Relaxed structures: Ti3MoAl2

In Ti3MoAl2, every Al atom was replaced by Si, Cu or Ge. Each began in the structure of Ti3MoAl2, and the atoms and the lattice relaxed within its symmetry.

Ti3MoAl2 (P-3m1), relaxed in vdW-DF-cx (VASP):
{"group": "P-3m1", "cell": {"a": 4.454, "c": 5.487}, "sites": [["Al", "2d", "1/3", "2/3", 0.8075], ["Mo", "1b", 0, 0, 0.5], ["Ti", "1a", 0, 0, 0], ["Ti", "2d", "1/3", "2/3", 0.3248]]}

Ti3MoSi2 (P-3m1), relaxed in vdW-DF-cx (VASP):
{"group": "P-3m1", "cell": {"a": 4.4, "c": 5.222}, "sites": [["Mo", "1b", 0, 0, 0.5], ["Si", "2d", "1/3", "2/3", 0.7651], ["Ti", "1a", 0, 0, 0], ["Ti", "2d", "1/3", "2/3", 0.2754]]}

Ti3MoCu2 (P-3m1), relaxed in vdW-DF-cx (VASP):
{"group": "P-3m1", "cell": {"a": 4.346, "c": 5.304}, "sites": [["Cu", "2d", "1/3", "2/3", 0.8375], ["Mo", "1b", 0, 0, 0.5], ["Ti", "1a", 0, 0, 0], ["Ti", "2d", "1/3", "2/3", 0.3359]]}

Ti3MoGe2 (P-3m1), relaxed in vdW-DF-cx (VASP):
{"group": "P-3m1", "cell": {"a": 4.46, "c": 5.294}, "sites": [["Ge", "2d", "1/3", "2/3", 0.7719], ["Mo", "1b", 0, 0, 0.5], ["Ti", "1a", 0, 0, 0], ["Ti", "2d", "1/3", "2/3", 0.2814]]}

Ti3MoSi2 (P-3m1), held on the lattice of Ti3MoAl2, relaxed in r2SCAN (our DFT code):
{"group": "P-3m1", "cell": {"a": 4.476, "c": 5.51}, "sites": [["Mo", "1b", 0, 0, 0.5], ["Si", "2d", "1/3", "2/3", 0.7658], ["Ti", "1a", 0, 0, 0], ["Ti", "2d", "1/3", "2/3", 0.2863]]}

Ti3MoSi2 (P-3m1), held on the lattice of Ti3MoAl2, relaxed in PBEsol (our DFT code):
{"group": "P-3m1", "cell": {"a": 4.446, "c": 5.475}, "sites": [["Mo", "1b", 0, 0, 0.5], ["Si", "2d", "1/3", "2/3", 0.7669], ["Ti", "1a", 0, 0, 0], ["Ti", "2d", "1/3", "2/3", 0.2864]]}

Ti3MoSi2 (P-3m1), held on the lattice of Ti3MoAl2, relaxed in vdW-DF-cx (VASP):
{"group": "P-3m1", "cell": {"a": 4.454, "c": 5.486}, "sites": [["Mo", "1b", 0, 0, 0.5], ["Si", "2d", "1/3", "2/3", 0.7674], ["Ti", "1a", 0, 0, 0], ["Ti", "2d", "1/3", "2/3", 0.2864]]}
